Relaxed point defects in Cd4ZnTe5 (R3m)

Each is one defect in a periodic cell, named by the atoms that it adds and removes. Nearby atoms may have rearranged, and its site needn't be the most stable one. Unless it was free, the lattice is the bulk crystal's, which may come from another functional.

Zn in place of one Te atom (Cd28Te34Zn8, charge -3, atomic moments summing to 0.5 μB), relaxed in r2SCAN+rVV10:
70
Lattice="-9.0854 -7.8682 0 2.2714 -11.8023 0 0 -2.6227 18.6466" pbc="T T T"
Cd 0.002 -7.824 -0.002
Cd -2.256 -11.805 0.059
Te -4.492 -5.206 0.895
Te -6.818 -17.035 1.02
Te -4.543 -13.12 1.033
Te -6.803 -9.19 1.029
Te -2.257 -9.163 1.019
Te 0.039 -13.1 1.061
Te 0.021 -5.221 1.071
Cd -4.406 -5.149 3.723
Cd -6.816 -17.063 3.878
Cd -4.511 -13.091 3.882
Cd 0.122 -13.017 3.921
Cd -2.157 -9.175 3.877
Cd -6.836 -9.138 3.895
Cd 0.055 -5.041 3.945
Te -6.665 -6.446 4.674
Te -6.794 -14.406 4.829
Te -2.193 -14.368 4.818
Te -4.504 -10.449 4.814
Te -2.2 -6.509 4.807
Te 0.053 -10.45 5.013
Te 0.048 -2.5 5.093
Zn -4.54 -18.375 7.382
Zn -6.757 -14.421 7.514
Zn -2.274 -14.353 7.511
Zn -4.52 -10.515 7.498
Zn -2.268 -6.527 7.494
Zn -6.551 -19.556 7.714
Zn 0.352 -10.559 7.937
Zn 0.034 -2.335 8.066
Te -4.473 -15.731 8.171
Te -6.755 -11.847 8.224
Te -2.245 -11.755 8.219
Te -4.478 -7.885 8.159
Te 0.023 -7.782 8.206
Te -2.323 -3.949 8.221
Cd 1.733 -12.22 10.098
Cd -4.711 -15.868 10.982
Cd -2.371 -11.885 11.02
Cd -6.819 -11.73 11.033
Cd -4.661 -7.973 10.971
Cd 0.058 -7.892 11.016
Cd -2.402 -3.998 11.023
Te -6.903 -17.405 11.818
Te -7.075 -9.08 11.869
Te -2.38 -17.14 12.029
Te -4.639 -13.223 12.039
Te -2.305 -9.208 11.97
Te -0.034 -5.25 11.996
Te -0.105 -13.19 12.074
Cd -6.818 -17.066 14.586
Cd -6.804 -9.177 14.637
Cd -2.309 -17.074 14.827
Cd -4.557 -13.135 14.839
Cd -2.275 -9.207 14.772
Cd 0.013 -5.226 14.79
Cd -0.016 -13.117 14.87
Te -4.595 -18.387 15.801
Te -6.831 -14.49 15.806
Te -4.566 -10.491 15.805
Te 0.024 -10.467 15.822
Te -2.259 -6.563 15.794
Te 0.035 -2.613 15.827
Te -2.286 -14.46 15.883
Cd -4.56 -18.35 18.619
Cd -6.815 -14.428 18.628
Cd -9.063 -10.476 18.644
Cd -4.544 -10.493 18.636
Cd -2.194 -6.511 18.607

One interstitial Cd atom (Cd65Te80Zn16, charge +2), relaxed in r2SCAN+rVV10:
161
Lattice="-18.1708 0 0 -9.0854 -15.7364 0 -9.0854 5.2455 18.6466" pbc="T T T"
Cd -18.196 -15.72 0.019
Cd -13.607 -15.723 0.016
Cd -22.715 -7.891 0.019
Cd -9.087 -7.892 0.014
Cd -20.423 -3.924 0.018
Cd -11.384 -3.922 0.017
Cd -6.821 -3.93 0.251
Te -22.714 -13.115 0.982
Te -18.172 -13.103 0.992
Te -13.629 -13.107 0.991
Te -9.087 -13.116 0.982
Te -20.438 -9.183 0.991
Te -15.9 -9.18 0.979
Te -11.365 -9.184 0.99
Te -6.817 -9.189 0.994
Te -18.168 -5.251 0.993
Te -13.64 -5.252 0.99
Te -9.126 -5.267 1.003
Te -4.515 -5.265 1.002
Te -15.902 -1.314 0.983
Te -11.368 -1.309 0.996
Te -6.818 -1.268 1.004
Te -2.266 -1.309 0.994
Cd -27.263 -13.112 3.789
Cd -22.717 -13.112 3.79
Cd -18.173 -13.115 3.803
Cd -13.638 -13.114 3.801
Cd -24.993 -9.17 3.804
Cd -20.448 -9.174 3.802
Cd -15.906 -9.178 3.786
Cd -11.362 -9.173 3.8
Cd -22.716 -5.246 3.835
Cd -18.178 -5.247 3.802
Cd -13.63 -5.248 3.801
Cd -9.093 -5.245 3.836
Cd -20.452 -1.316 3.805
Cd -15.903 -1.314 3.791
Cd -11.359 -1.314 3.808
Cd -6.819 -1.307 3.836
Te -27.263 -10.492 4.783
Te -22.722 -10.49 4.781
Te -18.179 -10.49 4.783
Te -13.636 -10.49 4.78
Te -24.991 -6.556 4.804
Te -20.444 -6.558 4.802
Te -15.906 -6.558 4.785
Te -11.366 -6.559 4.802
Te -22.719 -2.623 4.804
Te -18.176 -2.623 4.786
Te -13.635 -2.625 4.789
Te -9.092 -2.622 4.803
Te -20.449 1.31 4.78
Te -15.906 1.311 4.778
Te -11.364 1.311 4.786
Te -6.82 1.316 4.803
Zn -27.255 -10.466 7.408
Zn -22.72 -10.463 7.406
Zn -18.16 -10.484 7.41
Zn -13.651 -10.485 7.407
Zn -24.979 -6.553 7.44
Zn -20.434 -6.563 7.433
Zn -15.9 -6.574 7.412
Zn -11.351 -6.564 7.434
Zn -22.714 -2.632 7.44
Zn -18.197 -2.638 7.41
Zn -13.604 -2.639 7.416
Zn -9.073 -2.631 7.439
Zn -20.467 1.294 7.405
Zn -15.9 1.31 7.401
Zn -11.335 1.294 7.414
Zn -6.807 1.307 7.434
Te -29.525 -11.809 8.133
Te -24.987 -11.807 8.142
Te -20.454 -11.808 8.136
Te -15.902 -3.929 8.142
Te -18.172 -0.002 8.14
Te -13.63 -0.004 8.142
Te -15.905 -11.809 8.182
Te -27.25 -7.867 8.178
Te -22.71 -7.865 8.178
Te -18.169 -7.873 8.185
Te -13.627 -7.872 8.181
Te -24.981 -3.939 8.19
Te -20.446 -3.944 8.179
Te -11.347 -3.942 8.178
Te -22.714 -0.011 8.179
Te -9.078 -0.009 8.177
Cd -29.74 -11.692 10.902
Cd -24.983 -11.697 10.924
Cd -20.263 -11.685 10.907
Cd -15.906 -4.165 10.915
Cd -13.534 -0.065 10.923
Cd -18.267 -0.048 10.922
Cd -15.914 -11.797 10.991
Cd -27.255 -7.853 10.983
Cd -18.172 -7.874 10.995
Cd -13.638 -7.874 10.991
Cd -22.724 -7.843 10.984
Cd -24.989 -3.934 11.003
Cd -20.466 -3.938 10.984
Cd -11.335 -3.948 10.983
Cd -22.733 -0.015 10.984
Cd -9.069 -0.012 10.982
Te -29.517 -9.162 12.023
Te -24.988 -9.153 12.026
Te -20.468 -9.155 12.027
Te -15.905 -9.182 12.01
Te -27.254 -5.251 12.015
Te -22.72 -5.242 12.014
Te -18.208 -5.247 12.028
Te -13.603 -5.247 12.026
Te -15.903 -1.374 11.998
Te -24.989 -1.316 12.014
Te -20.469 -1.325 12.024
Te -11.328 -1.334 12.023
Te -22.741 2.595 12.024
Te -13.585 2.639 12
Te -9.09 2.598 12.021
Te -18.231 2.658 11.996
Cd -15.918 1.311 12.996
Cd -29.555 -9.173 14.839
Cd -24.987 -9.15 14.834
Cd -20.425 -9.17 14.843
Cd -15.905 -9.179 14.821
Cd -18.171 -5.267 14.844
Cd -13.634 -5.273 14.842
Cd -27.258 -5.247 14.825
Cd -22.717 -5.243 14.825
Cd -24.985 -1.31 14.824
Cd -20.466 -1.325 14.832
Cd -11.327 -1.33 14.831
Cd -22.737 2.638 14.84
Cd -9.072 2.639 14.836
Cd -15.891 -1.437 14.92
Cd -18.281 2.685 14.922
Cd -13.52 2.68 14.921
Te -31.812 -10.488 15.828
Te -22.721 -10.452 15.841
Te -18.17 -10.489 15.828
Te -27.259 -10.446 15.844
Te -29.525 -6.557 15.825
Te -20.452 -6.553 15.827
Te -15.904 -6.565 15.829
Te -24.987 -6.546 15.828
Te -27.244 -2.633 15.829
Te -22.725 -2.627 15.826
Te -18.208 -2.64 15.84
Te -13.585 -2.648 15.844
Te -24.992 1.306 15.823
Te -20.484 1.288 15.842
Te -11.321 1.28 15.844
Te -15.902 1.309 15.875
Cd -31.806 -10.488 18.641
Cd -18.167 -10.489 18.641
Cd -29.532 -6.557 18.642
Cd -24.984 -6.555 18.641
Cd -20.44 -6.558 18.642
Cd -15.9 -6.563 18.643
Cd -27.256 -2.622 18.642
Cd -22.714 -2.623 18.639
Cd -24.989 1.314 18.639

Te in place of one Zn atom (Cd64Te81Zn15, charge +2), relaxed in r2SCAN+rVV10:
160
Lattice="-18.1708 0 0 -9.0854 -15.7364 0 -9.0854 5.2455 18.6466" pbc="T T T"
Cd -18.167 -15.731 0.005
Cd -22.711 -7.869 0.004
Cd -13.624 -7.869 -0.001
Te -22.723 -13.123 0.988
Te -18.171 -13.093 1.013
Te -13.616 -13.124 0.985
Te -9.082 -13.12 0.993
Te -20.427 -9.188 1.011
Te -15.91 -9.19 1.003
Te -11.355 -9.185 0.984
Te -6.813 -9.184 0.986
Te -18.167 -5.237 0.987
Te -13.626 -5.247 0.982
Te -9.083 -5.248 0.994
Te -4.538 -5.246 0.986
Te -15.899 -1.313 0.997
Te -11.355 -1.311 0.986
Te -6.81 -1.312 0.984
Te -2.265 -1.315 0.995
Cd -18.173 -13.279 3.801
Cd -27.255 -13.108 3.798
Cd -22.748 -13.126 3.786
Cd -13.594 -13.139 3.781
Cd -25.012 -9.16 3.785
Cd -11.322 -9.164 3.781
Cd -20.593 -9.089 3.799
Cd -15.733 -9.089 3.787
Cd -22.743 -5.23 3.785
Cd -18.165 -5.21 3.782
Cd -13.589 -5.227 3.779
Cd -9.084 -5.244 3.795
Cd -20.445 -1.318 3.8
Cd -15.893 -1.313 3.802
Cd -11.353 -1.338 3.785
Cd -6.817 -1.346 3.782
Te -18.162 -10.482 4.719
Te -27.253 -10.493 4.802
Te -22.757 -10.506 4.807
Te -13.577 -10.516 4.797
Te -24.99 -6.554 4.802
Te -11.35 -6.559 4.798
Te -20.446 -6.508 4.805
Te -15.888 -6.51 4.797
Te -22.716 -2.623 4.802
Te -18.17 -2.614 4.807
Te -13.626 -2.623 4.799
Te -9.087 -2.627 4.801
Te -20.429 1.301 4.806
Te -15.912 1.304 4.807
Te -11.398 1.289 4.804
Te -6.78 1.282 4.8
Zn -27.243 -10.466 7.432
Zn -22.879 -10.439 7.424
Zn -13.441 -10.433 7.409
Zn -25.012 -6.537 7.43
Zn -11.322 -6.544 7.426
Zn -20.582 -6.447 7.418
Zn -15.732 -6.447 7.409
Zn -9.089 -2.657 7.429
Zn -22.743 -2.646 7.428
Zn -18.159 -2.623 7.432
Zn -13.604 -2.635 7.427
Zn -11.391 1.148 7.418
Zn -6.798 1.128 7.411
Zn -20.423 1.297 7.431
Zn -15.917 1.291 7.433
Te -18.155 -10.479 7.544
Te -15.596 -11.964 8.237
Te -29.472 -11.819 8.212
Te -25.032 -11.822 8.215
Te -27.253 -7.864 8.195
Te -22.746 -7.856 8.203
Te -13.583 -7.859 8.205
Te -18.152 -7.54 8.241
Te -24.995 -3.94 8.198
Te -20.454 -3.896 8.215
Te -15.878 -3.903 8.214
Te -11.352 -3.941 8.194
Te -22.687 -0.039 8.206
Te -18.171 -0.015 8.207
Te -13.658 -0.04 8.211
Te -9.095 -0.038 8.206
Te -20.753 -11.976 8.25
Cd -29.505 -11.795 11.039
Cd -24.996 -11.795 11.041
Cd -27.248 -7.864 11.014
Cd -22.729 -7.859 11.031
Cd -13.598 -7.862 11.034
Cd -24.99 -3.941 11.019
Cd -20.458 -3.93 11.042
Cd -15.876 -3.934 11.04
Cd -11.345 -3.942 11.015
Cd -22.714 -0.026 11.032
Cd -18.166 -0.005 11.031
Cd -13.625 -0.022 11.039
Cd -9.086 -0.028 11.034
Cd -20.468 -11.82 11.098
Cd -15.875 -11.823 11.101
Cd -18.164 -7.854 11.111
Te -29.512 -9.18 12.028
Te -24.986 -9.179 12.027
Te -20.45 -9.182 12.005
Te -15.881 -9.183 12.009
Te -27.254 -5.252 12.024
Te -22.721 -5.248 12.027
Te -18.169 -5.221 12.028
Te -13.615 -5.249 12.029
Te -24.985 -1.324 12.027
Te -20.438 -1.314 12.034
Te -15.901 -1.318 12.036
Te -11.356 -1.326 12.028
Te -22.68 2.599 12.026
Te -18.167 2.612 12.036
Te -13.658 2.6 12.038
Te -9.087 2.609 12.005
Cd -29.526 -9.18 14.843
Cd -24.984 -9.181 14.842
Cd -20.438 -9.182 14.836
Cd -15.901 -9.184 14.838
Cd -27.256 -5.246 14.836
Cd -22.713 -5.245 14.842
Cd -13.628 -5.246 14.843
Cd -24.985 -1.31 14.841
Cd -20.446 -1.314 14.849
Cd -11.358 -1.311 14.843
Cd -22.711 2.621 14.848
Cd -9.084 2.626 14.834
Cd -18.17 -5.246 14.852
Cd -15.894 -1.316 14.851
Cd -18.169 2.629 14.852
Cd -13.629 2.621 14.856
Te -31.801 -10.491 15.824
Te -27.257 -10.484 15.842
Te -22.71 -10.49 15.824
Te -18.172 -10.493 15.822
Te -29.526 -6.557 15.835
Te -24.987 -6.558 15.833
Te -20.443 -6.562 15.824
Te -15.9 -6.563 15.823
Te -27.257 -2.626 15.833
Te -22.721 -2.626 15.838
Te -18.172 -2.624 15.832
Te -13.622 -2.629 15.842
Te -24.988 1.312 15.823
Te -20.442 1.31 15.832
Te -15.901 1.308 15.835
Te -11.353 1.311 15.824
Cd -29.546 -6.567 18.638
Cd -24.963 -6.571 18.635
Cd -20.428 -6.56 18.635
Cd -15.906 -6.558 18.634
Cd -27.254 -2.602 18.636
Cd -18.168 -2.62 18.639
Cd -24.976 1.32 18.634
Cd -20.434 1.31 18.639
Cd -15.9 1.307 18.64
Cd -11.357 1.317 18.634
Cd -27.251 5.243 18.64
Cd -22.715 5.235 18.636
Cd -13.617 5.233 18.635

One interstitial Zn atom (Cd64Te80Zn17, charge +2), relaxed in r2SCAN+rVV10:
161
Lattice="-18.1708 0 0 -9.0854 -15.7364 0 -9.0854 5.2455 18.6466" pbc="T T T"
Cd -27.23 -15.709 0.029
Cd -22.706 -15.726 -0.001
Cd -18.174 -15.724 -0.002
Cd -13.65 -15.71 0.026
Cd -20.439 -11.8 -0.001
Cd -15.898 -11.794 -0.001
Cd -11.354 -11.783 0.007
Cd -22.713 -7.887 0.028
Cd -18.163 -7.885 0.031
Cd -13.619 -7.859 0.009
Cd -9.086 -7.861 0.005
Cd -15.871 -3.912 0.031
Cd -11.354 -3.921 -0.001
Cd -6.839 -3.911 0.027
Cd -20.444 -3.924 0.192
Te -22.712 -13.106 0.986
Te -18.167 -13.105 0.987
Te -13.624 -13.093 0.999
Te -9.085 -13.092 1.001
Te -20.439 -9.181 1.001
Te -15.887 -9.176 1.002
Te -11.354 -9.168 1.01
Te -6.822 -9.178 0.999
Te -4.57 -5.252 0.991
Te -18.147 -5.25 0.991
Te -13.617 -5.242 1.005
Te -9.093 -5.244 1.003
Te -15.891 -1.298 1.004
Te -11.355 -1.304 0.99
Te -6.821 -1.297 1.003
Te -2.271 -1.272 0.989
Cd -27.264 -13.097 3.81
Cd -22.717 -13.1 3.793
Cd -18.166 -13.101 3.794
Cd -13.623 -13.098 3.809
Cd -24.991 -9.164 3.81
Cd -20.443 -9.162 3.812
Cd -15.897 -9.165 3.812
Cd -11.36 -9.157 3.82
Cd -22.715 -5.234 3.829
Cd -18.172 -5.233 3.83
Cd -13.63 -5.238 3.815
Cd -9.088 -5.237 3.814
Cd -20.444 -1.3 3.827
Cd -15.906 -1.303 3.816
Cd -11.358 -1.303 3.798
Cd -6.812 -1.304 3.815
Te -27.26 -10.478 4.803
Te -22.718 -10.48 4.785
Te -18.173 -10.481 4.79
Te -13.633 -10.48 4.805
Te -24.989 -6.546 4.803
Te -20.445 -6.544 4.804
Te -15.903 -6.546 4.804
Te -11.36 -6.539 4.819
Te -22.715 -2.613 4.804
Te -18.176 -2.612 4.805
Te -13.632 -2.611 4.791
Te -9.088 -2.61 4.795
Te -20.445 1.323 4.8
Te -15.904 1.325 4.784
Te -11.358 1.324 4.779
Te -6.813 1.323 4.79
Zn -27.267 -10.451 7.429
Zn -13.615 -10.462 7.432
Zn -22.716 -10.447 7.409
Zn -18.168 -10.446 7.414
Zn -24.977 -6.536 7.438
Zn -20.436 -6.532 7.442
Zn -15.89 -6.539 7.439
Zn -22.7 -2.613 7.442
Zn -18.169 -2.611 7.445
Zn -13.637 -2.617 7.415
Zn -9.066 -2.623 7.419
Zn -20.433 1.336 7.433
Zn -15.92 1.324 7.407
Zn -11.351 1.336 7.4
Zn -6.785 1.312 7.415
Zn -11.355 -6.535 7.451
Te -20.442 -11.782 8.138
Te -13.625 0.021 8.135
Te -9.082 0.016 8.14
Te -29.523 -11.784 8.194
Te -24.972 -11.79 8.164
Te -15.912 -11.798 8.163
Te -27.247 -7.839 8.198
Te -22.706 -7.847 8.182
Te -18.166 -7.845 8.182
Te -13.627 -7.846 8.2
Te -24.975 -3.917 8.186
Te -20.434 -3.918 8.195
Te -15.895 -3.918 8.186
Te -11.354 -3.894 8.189
Te -22.699 0.011 8.181
Te -18.169 0.014 8.181
Cd -25.105 -11.7 10.945
Cd -20.443 -11.653 10.914
Cd -15.773 -11.712 10.944
Cd -13.745 -0.036 10.912
Cd -8.958 -0.028 10.918
Cd -29.527 -11.774 11.005
Cd -27.267 -7.833 11.008
Cd -22.713 -7.821 10.989
Cd -18.167 -7.828 10.989
Cd -13.62 -7.838 11.009
Cd -11.356 -3.996 10.979
Cd -24.964 -3.928 10.993
Cd -20.436 -3.914 11.008
Cd -15.914 -3.928 10.993
Cd -22.684 0.006 10.986
Cd -18.187 0.014 10.987
Te -29.529 -9.157 12.018
Te -15.916 -9.153 12.024
Te -24.971 -9.143 12.026
Te -20.445 -9.12 12.033
Te -27.246 -5.202 12.031
Te -22.706 -5.221 12.024
Te -18.172 -5.226 12.021
Te -13.636 -5.207 12.03
Te -24.945 -1.313 12.034
Te -20.435 -1.297 12.022
Te -15.933 -1.312 12.034
Te -22.716 2.616 12.024
Te -18.165 2.625 12.022
Te -13.578 2.615 12.046
Te -11.353 -1.215 12.052
Te -9.139 2.617 12.054
Zn -11.359 1.348 13.019
Cd -29.528 -9.165 14.828
Cd -25.01 -9.158 14.841
Cd -15.876 -9.161 14.837
Cd -20.44 -9.137 14.843
Cd -27.256 -5.262 14.845
Cd -13.629 -5.259 14.844
Cd -22.71 -5.234 14.833
Cd -18.169 -5.233 14.831
Cd -24.95 -1.317 14.843
Cd -20.438 -1.3 14.831
Cd -15.922 -1.313 14.843
Cd -22.69 2.65 14.839
Cd -18.191 2.651 14.836
Cd -11.35 -1.441 14.946
Cd -13.754 2.707 14.935
Cd -8.958 2.701 14.945
Te -31.795 -10.478 15.832
Te -27.264 -10.477 15.831
Te -29.53 -6.549 15.833
Te -24.978 -6.545 15.832
Te -20.441 -6.531 15.84
Te -15.907 -6.547 15.83
Te -22.696 -2.621 15.841
Te -18.179 -2.619 15.837
Te -20.441 1.317 15.829
Te -11.36 1.324 15.755
Te -22.715 -10.427 15.852
Te -18.171 -10.431 15.855
Te -27.206 -2.639 15.855
Te -13.67 -2.636 15.854
Te -24.935 1.293 15.857
Te -15.946 1.299 15.854
Cd -15.894 -6.551 18.644

Te in place of one Cd atom (Cd63Te81Zn16, charge +2), relaxed in r2SCAN+rVV10:
160
Lattice="-18.1708 0 0 -9.0854 -15.7364 0 -9.0854 5.2455 18.6466" pbc="T T T"
Cd -24.984 -11.804 0.002
Cd -11.356 -11.804 0.001
Cd -22.713 -7.871 0.008
Cd -13.628 -7.872 0.011
Cd -9.083 -7.873 0.045
Cd -20.44 -3.936 0.002
Cd -15.899 -3.937 0.002
Cd -6.81 -3.935 0.048
Cd -13.627 -0.002 0.001
Cd -9.083 0.001 0.012
Cd -4.541 -0.001 0.001
Cd -11.361 -3.933 0.052
Te -22.713 -13.117 0.987
Te -18.17 -13.112 0.983
Te -13.627 -13.117 0.99
Te -9.086 -13.118 0.987
Te -20.44 -9.184 0.981
Te -15.903 -9.186 0.982
Te -11.362 -9.186 0.998
Te -6.808 -9.186 0.998
Te -13.635 -5.254 0.999
Te -4.536 -5.253 0.997
Te -18.171 -5.248 0.991
Te -9.086 -5.249 1.008
Te -15.899 -1.315 0.986
Te -11.356 -1.305 1
Te -6.814 -1.308 0.998
Te -2.271 -1.314 0.987
Cd -27.26 -13.101 3.789
Cd -22.702 -13.11 3.793
Cd -18.169 -13.111 3.793
Cd -13.638 -13.109 3.796
Cd -24.978 -9.176 3.808
Cd -20.436 -9.185 3.79
Cd -15.903 -9.184 3.791
Cd -11.362 -9.174 3.808
Cd -22.715 -5.257 3.808
Cd -18.17 -5.257 3.797
Cd -13.624 -5.256 3.81
Cd -9.084 -5.248 3.824
Cd -20.458 -1.319 3.789
Cd -15.883 -1.325 3.788
Cd -11.347 -1.311 3.81
Cd -6.821 -1.312 3.81
Te -27.257 -10.488 4.789
Te -22.711 -10.495 4.791
Te -18.17 -10.495 4.792
Te -13.632 -10.492 4.791
Te -24.985 -6.561 4.803
Te -20.44 -6.563 4.792
Te -15.901 -6.562 4.791
Te -11.357 -6.56 4.805
Te -22.718 -2.631 4.791
Te -18.174 -2.617 4.786
Te -13.622 -2.63 4.792
Te -9.085 -2.626 4.805
Te -20.44 1.306 4.793
Te -15.906 1.304 4.777
Te -11.355 1.311 4.792
Te -6.816 1.31 4.794
Zn -27.254 -10.464 7.411
Zn -22.681 -10.486 7.417
Zn -18.158 -10.5 7.423
Zn -13.654 -10.479 7.417
Zn -24.969 -6.568 7.432
Zn -20.431 -6.589 7.418
Zn -15.893 -6.587 7.418
Zn -11.347 -6.564 7.434
Zn -18.167 -2.722 7.401
Zn -22.735 -2.642 7.414
Zn -13.6 -2.639 7.415
Zn -9.074 -2.63 7.434
Zn -11.328 1.318 7.419
Zn -6.841 1.317 7.42
Zn -20.538 1.362 7.409
Zn -15.809 1.356 7.391
Te -18.169 0 8.059
Te -29.529 -11.789 8.165
Te -24.979 -11.795 8.155
Te -20.43 -11.809 8.183
Te -15.896 -11.811 8.186
Te -27.247 -7.869 8.182
Te -22.703 -7.878 8.186
Te -18.161 -7.88 8.184
Te -13.62 -7.872 8.187
Te -24.982 -3.949 8.183
Te -20.448 -3.95 8.162
Te -15.886 -3.948 8.163
Te -11.346 -3.943 8.18
Te -22.73 -0.013 8.169
Te -13.612 -0.009 8.162
Te -9.083 -0.012 8.19
Cd -24.871 -11.761 10.945
Cd -29.627 -11.765 10.958
Cd -20.412 -11.795 10.993
Cd -15.914 -11.801 10.997
Cd -27.254 -7.867 10.991
Cd -22.704 -7.878 11
Cd -18.164 -7.905 10.994
Cd -13.636 -7.874 10.999
Cd -20.425 -4.057 10.954
Cd -24.994 -3.953 10.992
Cd -15.91 -4.037 10.953
Cd -11.342 -3.949 10.989
Cd -22.808 0.038 10.963
Cd -9.089 -0.001 11.002
Cd -13.529 0.059 10.951
Te -18.177 0.007 11.074
Te -29.519 -9.181 12.017
Te -24.993 -9.184 12.016
Te -20.442 -9.185 12.016
Te -15.892 -9.189 12.017
Te -27.256 -5.257 12.014
Te -18.163 -5.271 12.031
Te -22.72 -5.247 12.017
Te -13.621 -5.241 12.015
Te -24.995 -1.338 12.024
Te -11.36 -1.335 12.021
Te -22.723 2.611 12.031
Te -13.609 2.623 12.031
Te -9.082 2.61 12.018
Te -20.565 -1.397 12.088
Te -15.789 -1.367 12.072
Te -18.16 2.754 12.083
Cd -29.545 -9.178 14.837
Cd -24.969 -9.179 14.833
Cd -20.436 -9.185 14.83
Cd -15.907 -9.185 14.83
Cd -22.709 -5.264 14.836
Cd -13.632 -5.263 14.834
Cd -27.257 -5.249 14.829
Cd -24.998 -1.304 14.842
Cd -11.346 -1.304 14.839
Cd -22.748 2.637 14.85
Cd -9.087 2.628 14.83
Cd -18.17 -5.279 14.852
Cd -13.599 2.638 14.851
Cd -20.441 -1.31 14.982
Cd -15.906 -1.31 14.971
Cd -18.173 2.614 14.991
Te -31.807 -10.487 15.833
Te -27.258 -10.469 15.827
Te -22.71 -10.487 15.833
Te -18.172 -10.494 15.827
Te -29.529 -6.559 15.822
Te -24.988 -6.561 15.821
Te -20.446 -6.567 15.832
Te -15.896 -6.568 15.833
Te -27.26 -2.63 15.825
Te -22.736 -2.638 15.829
Te -13.614 -2.637 15.825
Te -24.998 1.308 15.834
Te -11.35 1.308 15.834
Te -18.172 -2.656 15.857
Te -20.475 1.325 15.86
Te -15.872 1.322 15.857
Cd -29.529 -6.56 18.638
Cd -24.98 -6.561 18.636
Cd -27.255 -2.622 18.641
Cd -9.084 5.243 18.639
